Relaxed crystal structures

La2RhTaO7 (Imma), relaxed in r2SCAN:
{"group": "Imma", "cell": {"a": 7.505, "b": 7.472, "c": 10.557}, "sites": [["Rh", "4a", 0, 0, 0], ["Ta", "4c", 0.25, 0.25, 0.25], ["La", "4b", 0, 0, 0.5], ["La", "4d", 0.25, 0.25, 0.75], ["O", "4e", 0, 0.25, 0.6214], ["O", "4e", 0, 0.25, 0.9101], ["O", "4e", 0, 0.25, 0.3191], ["O", "16j", 0.2055, 0.055, 0.1262]]}

La3TaS7 (P63), relaxed in r2SCAN:
{"group": "P6_3", "cell": {"a": 10.468, "c": 5.872}, "sites": [["La", "6c", 0.1202, 0.3395, 0.25], ["Ta", "2b", "1/3", "2/3", 0.6608], ["S", "6c", 0.2643, 0.1703, 0.2657], ["S", "6c", 0.5223, 0.1036, 0.0111], ["S", "2b", "1/3", "2/3", 0.0468]]}

Y3TaS7 (P63mc), relaxed in r2SCAN:
{"group": "P6_3mc", "cell": {"a": 9.616, "c": 6.182}, "sites": [["Y", "6c", 0.1741, 0.8259, 0], ["Ta", "2b", "1/3", "2/3", 0.4285], ["S", "2b", "1/3", "2/3", 0.8073], ["S", "6c", 0.1359, 0.8641, 0.5789], ["S", "6c", 0.4553, 0.5447, 0.2594]]}

La3TaS7 (P63mc), relaxed in r2SCAN:
{"group": "P6_3mc", "cell": {"a": 10.276, "c": 6.078}, "sites": [["La", "6c", 0.1728, 0.8272, 0], ["Ta", "2b", "1/3", "2/3", 0.4208], ["S", "2b", "1/3", "2/3", 0.7992], ["S", "6c", 0.1363, 0.8637, 0.5416], ["S", "6c", 0.4508, 0.5492, 0.2692]]}

La3TaSe3S4 (P63), relaxed in r2SCAN:
{"group": "P6_3", "cell": {"a": 10.64, "c": 6.011}, "sites": [["La", "6c", 0.1219, 0.3499, 0.25], ["Ta", "2b", "1/3", "2/3", 0.6613], ["Se", "6c", 0.2676, 0.1745, 0.2627], ["S", "6c", 0.5237, 0.1089, 0.0077], ["S", "2b", "1/3", "2/3", 0.0412]]}

SrLa2TaS6Cl (P21), relaxed in r2SCAN:
{"group": "P2_1", "cell": {"a": 10.442, "b": 5.87, "c": 10.674, "beta": 119.67}, "sites": [["Sr", "2a", 0.3426, 0.25, 0.1192], ["La", "2a", 0.7787, 0.2449, 0.6467], ["La", "2a", 0.8894, 0.2394, 0.2311], ["Ta", "2a", 0.6731, 0.6574, 0.3334], ["S", "2a", 0.173, 0.2624, 0.2743], ["S", "2a", 0.0843, 0.2608, 0.8212], ["Cl", "2a", 0.7553, 0.261, 0.9142], ["S", "2a", 0.0993, -0.0013, 0.5219], ["S", "2a", 0.4133, 0.0146, 0.8921], ["S", "2a", 0.4795, 0.0211, 0.5891], ["S", "2a", 0.6703, 0.0432, 0.3342]]}

La3TaSeS6 (P63), relaxed in r2SCAN:
{"group": "P6_3", "cell": {"a": 10.536, "c": 5.92}, "sites": [["La", "6c", 0.1139, 0.335, 0.25], ["Ta", "2b", "1/3", "2/3", 0.6432], ["S", "6c", 0.2624, 0.1726, 0.262], ["S", "6c", 0.5204, 0.1034, 0.0045], ["Se", "2b", "1/3", "2/3", 0.0454]]}

La2YTaO5Se2 (Cmcm), relaxed in r2SCAN:
{"group": "Cmcm", "cell": {"a": 5.791, "b": 25.093, "c": 5.793}, "sites": [["Ta", "4c", 0, 0.333, 0.25], ["Y", "4c", 0, 0.1744, 0.25], ["La", "4c", 0, 0.9162, 0.25], ["La", "4c", 0, 0.584, 0.25], ["Se", "4c", 0, 0.4562, 0.25], ["Se", "4c", 0, 0.0466, 0.25], ["O", "4c", 0, 0.2604, 0.25], ["O", "16h", 0.236, 0.3515, 0.0143]]}
